Relaxed structures: ZrNI on WSSe

In the stack, the two sheets are strained by up to about 3% to share a cell.

The stack (I6N6S4Se4W4Zr6), relaxed in r2SCAN+rVV10:
30
Lattice="6.4658 0 0 -3.2329 5.5995 0 0 0 27.8762" pbc="T T F"
S 0 1.866 6.998
S 3.233 1.866 6.999
S -1.617 4.666 6.999
S 1.616 4.666 6.998
W 0 0 8.53
W 3.232 0 8.53
W -1.616 2.799 8.53
W 1.617 2.8 8.53
Se 0.002 1.866 10.23
Se 3.233 1.867 10.235
Se -1.617 4.665 10.234
Se 1.615 4.668 10.232
I 2.466 0.17 13.919
I -0.77 2.037 13.922
I 2.467 3.902 13.92
Zr 4.62 0.171 16.126
Zr 1.388 2.037 16.126
Zr -1.845 3.903 16.126
N 0.31 0.17 16.529
N 3.543 2.036 16.53
N 0.31 3.903 16.529
N 4.62 0.17 18.266
N 1.387 2.036 18.266
N -1.846 3.903 18.266
Zr 0.31 0.17 18.672
Zr 3.543 2.037 18.672
Zr 0.31 3.903 18.672
I 2.465 0.17 20.875
I -0.768 2.036 20.875
I 2.465 3.903 20.875
